Relaxed point defects in BaPSe3 (P21/c)

Each is one defect in a periodic cell, named by the atoms that it adds and removes. Nearby atoms may have rearranged, and its site needn't be the most stable one. Unless it was free, the lattice is the bulk crystal's, which may come from another functional.

Ba in place of one P atom (Ba13P11Se36, charge +1), loosely relaxed in r2SCAN:
60
Lattice="7.0923 8.0463 0.0072 7.2548 0 10.3894 6.9297 -8.0463 -10.375" pbc="T T T"
Se 12.747 -1.756 -9.927
Ba 13.715 0.549 -7.796
Ba 11.257 -3.317 -7.365
Se 8.054 -4.724 -6.708
P 10.125 0.864 -5.918
P 10.368 -7.177 -5.772
Se 11.709 2.362 -5.808
Se 11.998 -5.834 -5.249
Se 12.797 -1.427 -5.18
Se 8.438 -6.219 -4.954
Se 9.346 -2.346 -4.775
P 10.806 -0.755 -4.52
Se 6.518 -4.097 -2.755
Ba 7.251 -0.702 -2.683
Ba 10.225 3.31 -2.707
Se 3.927 -0.251 -2.604
Se 13.92 -4.081 -2.459
Se 10.786 0.022 -2.494
Ba 10.465 -4.438 -2.376
Se 18.079 -0.174 -2.384
Ba 13.991 -0.46 -2.202
P 13.571 -6.008 -1.336
Se 16.856 -1.723 -1.168
P 13.805 3.286 -0.682
P 6.726 3.131 -0.585
Se 8.279 1.623 -0.401
Se 15.49 1.907 -0.385
Se 9.15 -2.187 -0.272
Se 9.316 5.557 -0.211
Se 11.958 2.499 0.165
Se 5.684 -1.537 0.331
Se 4.84 2.48 0.338
Se 12.183 -5.612 0.406
Se 12.824 -1.462 0.543
P 7.289 -2.99 0.56
Ba 14.908 -3.563 0.656
P 7.444 4.854 0.655
Ba 10.828 -3.099 2.463
Se 17.226 -0.085 2.503
Se 10.2 0.28 2.488
Ba 13.82 0.85 2.477
Se 3.215 0.238 2.564
Ba 6.888 0.702 2.589
Se 14.554 4.308 2.607
Ba 10.998 4.771 2.618
Se 7.655 4.101 2.707
P 10.35 0.897 4.557
Se 12.891 -1.628 4.823
Se 11.942 2.377 4.828
Se 12.828 6.349 5.04
Se 15.534 1.645 5.335
Se 9.418 -2.364 5.448
Se 8.49 1.557 5.502
Se 9.27 5.745 5.609
P 11.034 -0.907 5.715
P 10.929 7.065 5.805
Ba 10.469 3.174 7.689
Se 13.796 3.868 7.76
Ba 7.637 -0.894 7.853
Se 8.618 1.467 10.01

Ba in place of one P atom (Ba13P11Se36, charge +3), loosely relaxed in r2SCAN:
60
Lattice="7.0923 8.0463 0.0072 7.2548 0 10.3894 6.9297 -8.0463 -10.375" pbc="T T T"
Se 12.641 -1.763 -9.923
Ba 13.821 0.332 -7.667
Ba 11.475 -3.485 -7.2
Se 7.998 -4.861 -6.705
P 10.13 0.812 -5.939
Se 11.75 2.266 -5.891
P 10.41 -7.225 -5.795
Se 12.059 -5.969 -5.128
Se 8.46 -6.334 -4.954
Se 12.807 -1.492 -4.995
Se 9.297 -2.394 -4.884
P 10.758 -0.817 -4.518
Se 6.646 -4.227 -2.744
Ba 7.212 -0.709 -2.708
Ba 10.217 3.344 -2.749
Se 3.863 -0.188 -2.595
Ba 10.223 -4.496 -2.458
Se 13.739 -4.157 -2.464
Se 17.994 -0.179 -2.513
Se 10.588 0.008 -2.519
Ba 13.753 -0.128 -2.049
Se 16.576 -1.744 -1.519
P 13.731 -5.432 -0.783
P 6.707 3.154 -0.654
P 13.871 3.273 -0.63
Se 8.26 1.653 -0.448
Se 9.155 -2.182 -0.276
Se 9.224 5.675 -0.266
Se 15.556 1.918 -0.21
Se 11.993 2.431 0.108
Se 12.009 -5.934 0.327
Se 5.669 -1.552 0.252
Se 4.824 2.514 0.289
P 7.295 -2.964 0.574
Se 13.017 -1.697 0.618
P 7.385 4.875 0.597
Ba 15.636 -2.893 1.215
Ba 10.83 -3.109 2.505
Se 17.268 -0.183 2.476
Se 3.321 0.317 2.506
Se 10.224 0.254 2.465
Ba 6.91 0.662 2.522
Ba 13.752 0.845 2.517
Ba 11.007 4.758 2.525
Se 7.699 4.084 2.63
Se 14.54 4.355 2.621
P 10.358 0.91 4.528
Se 11.947 2.391 4.795
Se 12.85 -1.635 4.868
Se 12.844 6.284 4.984
Se 15.551 1.634 5.275
Se 8.479 1.577 5.436
Se 9.272 5.677 5.394
Se 9.377 -2.332 5.454
P 10.992 -0.881 5.728
P 10.925 6.982 5.691
Ba 10.524 3.226 7.613
Se 13.812 3.914 7.697
Ba 7.564 -0.836 7.779
Se 8.637 1.693 10.162

Ba in place of one P atom (Ba13P11Se36, charge -1), loosely relaxed in r2SCAN:
60
Lattice="7.0923 8.0463 0.0072 7.2548 0 10.3894 6.9297 -8.0463 -10.375" pbc="T T T"
Ba 13.674 0.59 -7.937
Ba 11.141 -3.344 -7.828
Se 8.026 -4.945 -6.35
P 10.09 0.822 -5.985
P 10.389 -7.309 -5.862
Se 11.68 2.323 -5.894
Se 11.818 -5.715 -5.571
Se 12.784 -1.557 -5.466
Se 8.276 1.597 -5.029
Se 9.371 -2.393 -4.894
Se 15.468 1.3 -4.897
P 10.886 -0.823 -4.663
Se 6.566 -4.135 -2.831
Ba 10.29 3.237 -2.816
Ba 7.363 -0.761 -2.735
Se 4.019 -0.124 -2.621
Se 11.069 -0.084 -2.629
Ba 10.384 -4.778 -2.539
Se 13.637 -4.278 -2.539
Se 18.277 -0.039 -2.531
Ba 14.379 -1.098 -2.082
P 13.771 3.233 -0.758
P 6.844 3.086 -0.695
Se 8.428 1.601 -0.514
Se 9.214 -2.318 -0.385
Se 15.352 1.764 -0.412
Se 9.387 5.578 -0.361
P 13.88 -4.745 -0.348
Se 16.66 -2.44 -0.183
Se 11.872 2.604 0.104
Se 5.768 -1.532 0.246
Se 5.012 2.336 0.245
Se 5.886 6.257 0.269
Se 11.927 -5.686 0.35
P 7.323 -3.038 0.448
Se 12.589 -1.352 0.532
P 7.528 4.853 0.524
Ba 14.692 -2.792 1.997
Ba 10.69 -3.15 2.424
Se 17.046 -0.112 2.433
Se 3.195 0.112 2.468
Se 10.192 0.351 2.512
Ba 13.649 1.039 2.455
Se 14.541 4.318 2.53
Ba 6.895 0.744 2.554
Se 7.688 4.129 2.591
Ba 10.99 4.848 2.585
P 10.3 1.014 4.575
Se 12.879 -1.511 4.785
Se 11.871 2.503 4.865
Se 12.962 6.376 4.953
Se 9.439 -2.285 5.508
Se 8.45 1.677 5.526
P 11.02 -0.792 5.722
Se 9.463 5.742 5.673
P 11.133 7.128 5.882
Se 13.836 3.877 7.688
Ba 7.58 -0.717 7.834
Ba 10.349 3.343 7.984
Se 8.45 1.584 10.055

Ba in place of one P atom (Ba13P11Se36, charge -3), relaxed in r2SCAN:
60
Lattice="7.0923 8.0463 0.0072 7.2548 0 10.3894 6.9297 -8.0463 -10.375" pbc="T T T"
Ba 11.231 -3.251 -7.914
Ba 13.795 0.881 -7.736
Se 6.954 -4.256 -6.137
P 9.957 0.689 -5.952
Se 11.524 2.24 -5.856
P 10.291 -7.253 -5.75
Se 11.813 -5.687 -5.645
Se 12.794 -1.527 -5.53
Se 9.365 -2.598 -5.024
Se 8.112 1.411 -4.994
P 10.83 -0.968 -4.706
Se 15.56 1.325 -4.711
Ba 10.256 3.163 -2.876
Se 6.559 -4.328 -2.814
Ba 7.287 -0.996 -2.81
Se 10.974 -0.251 -2.654
Ba 10.374 -4.856 -2.564
Se 13.627 -4.259 -2.567
Se 4.032 -0.019 -2.594
Se 18.487 -0.008 -2.55
Ba 14.432 -1.045 -2.251
P 6.853 3.139 -0.703
P 13.751 3.155 -0.698
Se 8.366 1.57 -0.601
P 13.861 -4.699 -0.372
Se 9.214 -2.399 -0.371
Se 16.85 -2.372 -0.413
Se 9.472 5.537 -0.379
Se 15.337 1.694 -0.343
Se 15.439 -6.347 -0.235
Se 11.831 2.578 0.152
Se 11.949 -5.715 0.332
Se 5.802 -1.582 0.274
Se 5.026 2.385 0.252
Se 12.541 -1.313 0.422
Se 6.11 6.432 0.389
P 7.339 -3.117 0.488
P 7.614 4.872 0.546
Ba 14.861 -2.598 1.804
Se 17.003 -0.117 2.397
Ba 10.836 -3.194 2.464
Ba 13.544 0.942 2.486
Se 3.12 0.116 2.559
Se 10.147 0.317 2.555
Ba 6.872 0.748 2.551
Se 7.778 4.082 2.589
Se 14.583 4.239 2.568
Ba 11.042 4.902 2.628
P 10.236 1.045 4.623
Se 12.94 -2.005 4.701
Se 11.848 2.524 4.839
Se 13.06 6.415 4.905
Se 8.38 1.812 5.499
Se 9.481 -2.217 5.556
P 11.099 -0.698 5.697
Se 9.627 5.698 5.699
P 11.244 7.166 5.87
Se 13.844 3.978 7.699
Ba 7.717 -0.633 7.853
Ba 10.4 3.323 7.941

Ba in place of one P atom (Ba13P11Se36, charge +2, atomic moments summing to 0.6 μB), loosely relaxed in r2SCAN:
60
Lattice="7.0923 8.0463 0.0072 7.2548 0 10.3894 6.9297 -8.0463 -10.375" pbc="T T T"
Se 12.687 -1.727 -9.946
Ba 13.799 0.424 -7.72
Ba 11.285 -3.37 -7.311
Se 8.036 -4.775 -6.676
P 10.119 0.806 -5.93
Se 11.722 2.287 -5.877
P 10.413 -7.194 -5.783
Se 12.046 -5.882 -5.204
Se 12.796 -1.472 -5.077
Se 8.293 1.63 -5.067
Se 8.478 -6.276 -4.942
Se 9.318 -2.382 -4.771
P 10.781 -0.792 -4.495
Se 6.614 -4.202 -2.741
Ba 7.229 -0.7 -2.691
Ba 10.23 3.329 -2.713
Se 3.902 -0.21 -2.617
Se 10.71 0.025 -2.484
Ba 10.39 -4.415 -2.363
Se 13.861 -4.055 -2.352
Se 18.05 -0.136 -2.446
Ba 13.931 -0.186 -2.17
Se 16.751 -1.698 -1.3
P 13.645 -5.869 -1.134
P 6.688 3.164 -0.631
P 13.874 3.272 -0.638
Se 8.246 1.659 -0.441
Se 9.132 -2.147 -0.253
Se 15.579 1.939 -0.249
Se 9.271 5.6 -0.24
Se 12.016 2.427 0.143
Se 5.649 -1.557 0.291
Se 4.806 2.51 0.301
Se 12.209 -5.644 0.511
Se 12.808 -1.546 0.496
P 7.279 -2.968 0.583
P 7.391 4.887 0.612
Ba 15.068 -3.501 0.759
Ba 10.781 -3.094 2.497
Se 17.202 -0.197 2.512
Se 3.28 0.28 2.535
Se 10.199 0.263 2.456
Ba 6.873 0.711 2.525
Ba 13.827 0.812 2.507
Se 14.536 4.329 2.625
Ba 10.985 4.745 2.566
Se 7.635 4.134 2.663
P 10.361 0.894 4.524
Se 12.877 -1.641 4.835
Se 11.949 2.374 4.794
Se 12.847 6.316 4.989
Se 8.486 1.56 5.44
Se 9.409 -2.357 5.463
Se 9.283 5.733 5.526
P 11.021 -0.899 5.712
P 10.953 7.035 5.749
Ba 10.493 3.206 7.634
Se 13.781 3.913 7.719
Ba 7.623 -0.858 7.816
Se 8.675 1.51 10.055

Ba in place of one P atom (Ba13P11Se36, charge -2, atomic moments summing to 0.6 μB), loosely relaxed in r2SCAN:
60
Lattice="7.0923 8.0463 0.0072 7.2548 0 10.3894 6.9297 -8.0463 -10.375" pbc="T T T"
Ba 13.664 0.626 -7.925
Ba 11.026 -3.428 -7.767
Se 8.13 -4.89 -6.843
P 10.107 0.859 -5.981
Se 11.687 2.371 -5.863
P 10.285 -7.278 -5.739
Se 11.861 -5.773 -5.558
Se 12.756 -1.549 -5.47
Se 9.352 -2.384 -4.906
P 10.864 -0.808 -4.662
Se 15.553 1.391 -4.649
Se 6.475 -4.069 -2.837
Ba 10.233 3.239 -2.802
Ba 7.364 -0.738 -2.731
Ba 10.473 -4.779 -2.557
Se 4.009 -0.226 -2.618
Se 11.046 -0.067 -2.627
Se 13.711 -4.273 -2.533
Se 18.35 -0.059 -2.493
Ba 14.409 -1.065 -2.237
P 13.734 3.266 -0.783
P 6.831 3.053 -0.628
Se 8.429 1.577 -0.466
Se 15.311 1.788 -0.476
Se 9.201 -2.316 -0.395
P 13.926 -4.741 -0.327
Se 16.703 -2.426 -0.309
Se 9.351 5.565 -0.313
Se 11.833 2.659 0.101
Se 11.931 -5.651 0.341
Se 5.759 -1.512 0.279
Se 4.998 2.274 0.289
Se 5.849 6.211 0.328
P 7.311 -3.03 0.436
Se 12.484 -1.26 0.403
P 7.495 4.831 0.59
Ba 14.761 -2.484 1.926
Ba 10.77 -3.163 2.365
Se 17.091 -0.014 2.406
Ba 13.595 1.079 2.399
Se 10.216 0.326 2.518
Se 14.576 4.312 2.513
Se 3.116 0.069 2.591
Ba 6.892 0.699 2.602
Se 7.683 4.087 2.645
Ba 10.984 4.874 2.645
P 10.316 0.98 4.588
Se 12.895 -1.542 4.774
Se 11.893 2.46 4.887
Se 12.976 6.37 4.958
Se 15.515 1.612 5.327
Se 9.443 -2.327 5.443
Se 8.469 1.632 5.545
P 11.026 -0.842 5.705
Se 9.547 5.654 5.723
P 11.147 7.127 5.916
Se 13.833 3.813 7.735
Ba 7.567 -0.789 7.837
Ba 10.351 3.27 8.004
Se 8.43 1.525 10.029

Ba in place of one Se atom (Ba13P12Se35, charge +2), loosely relaxed in r2SCAN:
60
Lattice="7.0923 8.0463 0.0072 7.2548 0 10.3894 6.9297 -8.0463 -10.375" pbc="T T T"
Ba 10.941 -3.191 -7.93
Se 7.416 -3.819 -7.771
Ba 13.773 0.813 -7.783
P 10.207 0.775 -5.889
P 10.143 -7.146 -5.783
Se 11.77 2.282 -5.572
Se 11.774 -5.728 -5.536
Se 12.764 -1.666 -5.547
Se 8.279 -6.373 -4.971
Se 9.302 -2.501 -4.993
Se 8.328 1.447 -5.003
P 10.863 -1.01 -4.691
Se 13.532 -4.213 -2.722
Ba 10.253 2.963 -2.69
Ba 10.143 -4.767 -2.583
Se 6.447 -4.154 -2.587
Ba 7.54 -0.941 -2.604
Ba 14.296 -0.775 -2.633
Se 10.977 -0.364 -2.604
Se 17.766 -0.188 -2.496
Se 4.622 0.493 -2.548
P 13.853 -4.853 -0.668
P 6.948 3.117 -0.62
P 13.735 3.089 -0.564
Ba 2.782 -0.999 -0.495
Se 8.377 1.469 -0.367
Se 15.31 1.589 -0.395
Se 16.262 -2.284 -0.306
Se 9.221 -2.505 -0.143
Se 12.084 -5.805 0.195
Se 5.002 2.524 0.232
Se 6.544 6.497 0.229
Se 12.762 -1.711 0.327
Se 11.856 2.376 0.293
P 14.436 -3.083 0.589
Se 5.808 -1.724 0.598
P 7.868 4.719 0.61
P 7.373 -3.277 0.738
Se 17.338 0.117 2.429
Se 3.113 0.126 2.545
Ba 10.968 -3.398 2.612
Ba 13.919 0.561 2.553
Ba 6.875 0.782 2.625
Se 10.159 -0.052 2.734
Se 7.61 4.064 2.69
Se 14.697 4.007 2.765
Ba 10.961 4.563 2.814
P 10.46 0.883 4.672
Se 12.142 2.283 4.753
Se 12.739 -1.79 5.082
Se 12.791 6.418 5.051
Se 8.705 1.889 5.488
Se 9.308 5.678 5.492
P 10.87 7.149 5.809
P 11.171 -0.689 6.119
Se 9.449 -1.949 6.716
Ba 6.877 0.172 7.57
Ba 10.768 3.63 7.72
Se 14.132 3.934 7.754
Se 8.725 1.942 9.882

Ba in place of one Se atom (Ba13P12Se35, charge +4), loosely relaxed in r2SCAN:
60
Lattice="7.0923 8.0463 0.0072 7.2548 0 10.3894 6.9297 -8.0463 -10.375" pbc="T T T"
Ba 10.595 -3.316 -7.785
Se 7.274 -3.837 -7.723
Ba 13.807 0.78 -7.71
P 10.179 0.703 -5.943
P 10.198 -7.173 -5.783
Se 11.755 2.206 -5.656
Se 12.711 -1.767 -5.583
Se 11.828 -5.738 -5.521
Se 8.305 1.401 -5.07
Se 8.339 -6.4 -4.967
Se 9.243 -2.528 -4.902
P 10.838 -1.05 -4.698
Ba 10.3 2.947 -2.859
Se 13.589 -4.269 -2.679
Se 6.436 -4.097 -2.653
Ba 14.3 -0.839 -2.675
Ba 7.528 -0.912 -2.6
Se 10.992 -0.352 -2.634
Ba 10.146 -4.802 -2.547
Se 17.778 -0.273 -2.483
Se 4.54 0.465 -2.501
P 6.885 2.968 -0.728
P 13.848 -4.94 -0.619
P 13.689 3.146 -0.633
Ba 2.861 -1.217 -0.509
Se 15.19 1.575 -0.445
Se 16.244 -2.364 -0.261
Se 8.45 1.551 -0.325
Se 9.264 -2.508 -0.183
Se 12.076 -5.914 0.203
Se 11.752 2.569 0.221
Se 6.442 6.548 0.177
Se 12.733 -1.779 0.273
Se 4.987 2.45 0.262
P 14.392 -3.138 0.609
Se 5.896 -1.643 0.569
P 7.405 -3.262 0.673
P 7.122 4.622 0.778
Se 17.285 -0.003 2.392
Se 3.193 0.133 2.527
Ba 13.871 0.53 2.5
Ba 10.951 -3.424 2.599
Se 10.222 -0.046 2.714
Ba 6.94 0.707 2.684
Se 14.697 3.983 2.697
Se 7.715 4.174 2.743
Ba 11.311 4.612 2.902
P 10.497 0.887 4.656
Se 12.217 2.221 4.828
Se 12.681 -1.821 5.119
Se 12.895 6.44 5.108
Se 8.727 1.944 5.383
Se 9.373 5.649 5.419
P 10.924 7.123 5.81
P 11.121 -0.708 6.133
Se 9.364 -1.922 6.714
Ba 6.861 0.343 7.482
Ba 10.628 3.591 7.731
Se 14.067 3.904 7.751
Se 8.7 1.804 9.968

Ba in place of one Se atom (Ba13P12Se35, charge -2), loosely relaxed in r2SCAN:
60
Lattice="7.0923 8.0463 0.0072 7.2548 0 10.3894 6.9297 -8.0463 -10.375" pbc="T T T"
Ba 11.248 -3.483 -7.945
Ba 13.342 0.676 -7.576
Ba 7.707 -3.615 -6.361
P 10.243 0.525 -6.171
P 10.213 -7.292 -5.822
Se 5.096 -5.029 -5.803
Se 11.791 -5.786 -5.596
Se 12.75 -1.836 -5.429
Se 8.533 1.537 -5.151
Se 8.347 -6.575 -4.905
P 10.967 -0.843 -4.559
Se 9.424 -2.334 -4.066
Ba 10.348 3.324 -3.033
Ba 6.783 -0.558 -2.945
Se 6.547 -4.101 -2.811
Se 11.447 0.218 -2.721
Ba 10.422 -4.93 -2.499
Se 13.679 -4.362 -2.518
Ba 14.533 -0.932 -2.529
Se 18.142 -0.251 -2.508
Se 3.484 0.137 -2.25
P 6.844 3.074 -0.723
P 13.848 3.268 -0.733
Se 8.412 1.571 -0.646
Se 15.399 1.727 -0.465
P 13.786 -4.85 -0.371
Se 9.244 -2.281 -0.366
Se 9.363 5.568 -0.326
Se 16.338 -2.562 -0.219
Se 15.342 -6.317 0.063
Se 11.954 2.553 0.087
Se 5.024 2.283 0.218
Se 5.771 -1.58 0.264
Se 12.904 -1.587 0.252
Se 11.855 -5.56 0.424
Se 5.935 6.317 0.353
P 7.404 -3.016 0.495
P 7.532 4.807 0.541
P 14.427 -3.091 0.821
Ba 13.852 0.96 2.425
Se 3.028 0.034 2.531
Ba 6.975 0.655 2.541
Ba 10.86 -2.976 2.634
Se 10.245 0.364 2.585
Se 7.711 4.03 2.586
Se 14.619 4.317 2.571
Ba 11.066 4.728 2.601
Se 16.697 -0.888 2.666
Se 13.105 -1.32 4.286
P 10.448 0.847 4.734
Se 12.006 2.385 4.962
Se 12.944 6.41 4.95
Se 9.29 -2.222 5.538
Se 8.515 1.662 5.453
Se 9.488 5.583 5.551
P 11.059 7.073 5.815
P 11.054 -0.93 6.092
Se 13.793 3.905 7.687
Ba 7.582 -0.663 7.845
Ba 10.356 3.261 7.869

Ba in place of one Se atom (Ba13P12Se35, charge +3, atomic moments summing to 0.6 μB), loosely relaxed in r2SCAN:
60
Lattice="7.0923 8.0463 0.0072 7.2548 0 10.3894 6.9297 -8.0463 -10.375" pbc="T T T"
Ba 10.827 -3.202 -7.9
Se 7.387 -3.802 -7.764
Ba 13.78 0.842 -7.76
P 10.208 0.769 -5.889
P 10.166 -7.139 -5.797
Se 12.752 -1.675 -5.563
Se 11.775 2.273 -5.572
Se 11.808 -5.723 -5.545
Se 8.312 -6.359 -4.975
Se 9.29 -2.507 -4.978
Se 8.323 1.436 -5.012
P 10.855 -1.018 -4.691
Se 13.55 -4.217 -2.722
Ba 14.287 -0.768 -2.651
Ba 10.277 2.952 -2.728
Ba 10.144 -4.766 -2.568
Se 6.463 -4.159 -2.6
Ba 7.541 -0.945 -2.596
Se 10.973 -0.372 -2.606
Se 17.77 -0.212 -2.504
Se 4.616 0.498 -2.535
P 13.852 -4.861 -0.664
P 6.919 3.049 -0.643
P 13.735 3.094 -0.574
Ba 2.818 -1.026 -0.51
Se 15.292 1.578 -0.388
Se 16.254 -2.288 -0.308
Se 8.406 1.485 -0.336
Se 9.241 -2.51 -0.145
Se 12.083 -5.819 0.189
Se 6.498 6.539 0.209
Se 12.748 -1.72 0.313
Se 11.831 2.425 0.276
Se 4.993 2.485 0.253
P 14.421 -3.082 0.587
Se 5.835 -1.706 0.573
P 7.386 -3.275 0.721
P 7.676 4.732 0.67
Se 17.345 0.119 2.425
Se 3.134 0.138 2.53
Ba 13.924 0.539 2.55
Ba 10.957 -3.406 2.616
Ba 6.91 0.725 2.645
Se 10.201 -0.046 2.725
Se 7.626 4.112 2.735
Se 14.679 4.01 2.754
Ba 11.123 4.575 2.855
P 10.484 0.886 4.666
Se 12.184 2.261 4.783
Se 12.724 -1.799 5.105
Se 12.823 6.427 5.068
Se 8.724 1.91 5.448
Se 9.321 5.683 5.45
P 10.884 7.152 5.793
P 11.161 -0.688 6.133
Se 9.426 -1.935 6.721
Ba 6.877 0.262 7.529
Ba 10.715 3.625 7.718
Se 14.11 3.922 7.772
Se 8.715 1.917 9.909

P in place of one Ba atom (Ba11P13Se36, charge +1), loosely relaxed in r2SCAN:
60
Lattice="7.0923 8.0463 0.0072 7.2548 0 10.3894 6.9297 -8.0463 -10.375" pbc="T T T"
Se 12.744 -1.706 -10.038
P 6.41 -6.283 -7.817
Ba 11.083 -3.335 -7.731
Se 7.5 -4.203 -7.574
P 10.305 0.734 -6.024
Se 12.008 2.274 -6.022
P 10.202 -7.211 -5.87
Se 11.787 -5.735 -5.484
Se 12.831 -1.667 -5.422
Se 8.254 -6.545 -5.108
Se 8.658 1.783 -5.053
Se 9.294 -2.293 -4.877
P 10.982 -0.909 -4.616
Ba 10.004 -4.834 -2.801
Se 6.536 -4.153 -2.691
Ba 7.397 -0.689 -2.606
Se 11.087 -0.055 -2.614
Ba 14.427 -0.836 -2.543
Se 4.053 -0.067 -2.505
Se 18.022 -0.148 -2.495
Ba 10.289 3.324 -2.494
Se 13.366 -4.279 -2.425
P 6.82 3.097 -0.641
P 13.826 3.145 -0.636
P 13.883 -5.019 -0.474
Se 8.405 1.616 -0.365
Se 15.413 1.651 -0.403
Se 9.318 -2.471 -0.312
Se 9.271 5.669 -0.291
Se 16.377 -2.511 -0.091
Se 4.949 2.352 0.233
Se 5.86 -1.636 0.321
Se 11.979 2.409 0.275
P 7.418 -3.132 0.569
Se 12.954 -1.73 0.602
P 7.411 4.895 0.576
P 14.504 -3.236 0.724
Se 12.157 -5.765 0.793
Se 17.167 -0.088 2.42
Se 3.26 0.151 2.467
Se 10.183 0.219 2.569
Ba 6.794 0.746 2.613
Ba 13.905 0.88 2.62
Se 7.607 4.124 2.613
Se 14.634 4.223 2.642
Ba 10.929 4.847 2.592
Ba 10.759 -3.094 2.696
P 10.365 0.944 4.619
Se 11.949 2.436 4.815
Se 12.927 -1.535 4.921
Se 12.874 6.41 4.992
Se 8.512 1.65 5.536
Se 9.427 5.631 5.602
Se 9.505 -2.311 5.681
P 10.988 7.145 5.828
P 11.084 -0.799 5.852
Se 13.922 3.779 7.677
Ba 7.414 -0.774 7.83
Ba 10.563 3.271 7.806
Se 8.533 1.594 10.069

P in place of one Ba atom (Ba11P13Se36, charge -1), relaxed in r2SCAN:
60
Lattice="7.0923 8.0463 0.0072 7.2548 0 10.3894 6.9297 -8.0463 -10.375" pbc="T T T"
Se 12.844 -1.361 -9.875
P 13.958 0.23 -8.811
Se 7.433 -3.881 -7.689
Ba 10.773 -3.192 -7.699
P 10.296 -7.158 -5.78
P 10.188 0.855 -5.813
Se 11.786 2.299 -5.633
Se 11.862 -5.635 -5.538
Se 12.731 -1.619 -5.445
Se 8.426 -6.472 -4.917
Se 8.322 1.584 -4.88
Se 9.276 -2.379 -4.768
P 10.885 -0.898 -4.568
Ba 10.319 -4.78 -2.672
Se 6.541 -4.17 -2.674
Ba 10.321 3.17 -2.673
Se 13.788 -4.298 -2.6
Ba 7.339 -0.81 -2.594
Ba 14.416 -0.78 -2.62
Se 11.059 -0.162 -2.513
Se 3.974 -0.111 -2.532
Se 18.255 -0.14 -2.468
P 13.831 3.147 -0.624
P 6.729 3.167 -0.643
P 13.685 -4.9 -0.506
Se 8.272 1.626 -0.464
Se 15.413 1.656 -0.425
Se 16.354 -2.481 -0.275
Se 9.279 -2.397 -0.281
Se 9.334 5.584 -0.316
Se 15.191 -6.642 -0.075
Se 11.77 -5.498 0.243
Se 11.97 2.43 0.284
Se 4.872 2.483 0.298
Se 5.84 -1.665 0.4
Se 12.942 -1.627 0.401
P 7.434 -3.15 0.612
P 7.498 4.861 0.599
P 14.492 -3.154 0.689
Se 10.167 0.11 2.527
Ba 11.02 -3.288 2.647
Se 17.147 0.082 2.562
Se 3.352 0.151 2.566
Ba 6.781 0.776 2.588
Ba 13.912 0.789 2.594
Se 7.658 4.14 2.639
Ba 10.98 4.852 2.635
Se 14.729 4.152 2.657
P 10.365 0.868 4.555
Se 11.933 2.372 4.786
Se 12.909 -1.599 4.93
Se 12.98 6.401 4.971
Se 8.509 1.6 5.459
Se 9.483 -2.374 5.611
Se 9.539 5.694 5.637
P 11.05 -0.868 5.815
P 11.134 7.187 5.859
Se 13.743 3.964 7.733
Ba 7.539 -0.783 7.784
Ba 10.42 3.218 7.773

P in place of one Ba atom (Ba11P13Se36, charge -3), loosely relaxed in r2SCAN:
60
Lattice="7.0923 8.0463 0.0072 7.2548 0 10.3894 6.9297 -8.0463 -10.375" pbc="T T T"
P 13.657 -0.015 -8.255
Ba 10.917 -2.993 -8.045
Se 7.563 -3.734 -7.861
Se 13.396 -1.379 -6.626
P 10.263 -7.143 -5.85
Se 11.831 -5.619 -5.732
P 10.117 0.85 -5.651
Se 11.708 2.328 -5.448
Se 8.427 -6.41 -4.935
Se 9.4 -2.426 -4.876
Se 8.238 1.599 -4.747
P 10.974 -0.881 -4.525
Se 13.688 -4.005 -2.802
Ba 14.171 -0.63 -2.794
Ba 10.33 -4.78 -2.737
Se 6.486 -4.281 -2.634
Ba 7.415 -0.941 -2.639
Se 4.043 -0.143 -2.487
Se 18.346 -0.007 -2.509
Ba 10.203 3.174 -2.487
Se 10.856 -0.156 -2.415
P 13.825 -4.701 -0.716
P 13.833 3.052 -0.583
Se 15.394 -6.194 -0.465
Se 16.336 -2.199 -0.473
Se 8.244 1.398 -0.478
P 6.787 3.045 -0.464
Se 15.416 1.565 -0.442
Se 9.274 -2.485 -0.25
Se 9.17 5.501 -0.078
Se 11.911 -5.284 0.087
Se 5.809 -1.78 0.342
Se 4.854 2.343 0.333
Se 12.911 -1.52 0.389
Se 11.979 2.374 0.364
P 14.543 -2.972 0.539
Se 19.688 -0.702 0.463
P 7.423 -3.227 0.626
P 7.383 4.618 0.983
Se 3.189 0.058 2.543
Se 10.141 -0.049 2.611
Ba 6.73 0.565 2.572
Ba 11.083 -3.367 2.658
Se 17.053 0.233 2.675
Ba 13.874 0.746 2.668
Se 8.125 3.436 2.729
Se 14.728 4.123 2.69
Ba 11.016 4.834 2.685
P 10.314 0.765 4.623
Se 11.866 2.302 4.808
Se 12.904 -1.67 4.952
Se 12.982 6.394 5.043
Se 8.477 1.465 5.553
Se 9.477 -2.433 5.726
Se 9.536 5.772 5.704
P 11.054 -0.939 5.889
P 11.136 7.254 5.856
Ba 10.45 3.277 7.777
Se 13.787 3.965 7.941
Ba 7.572 -0.791 8.049
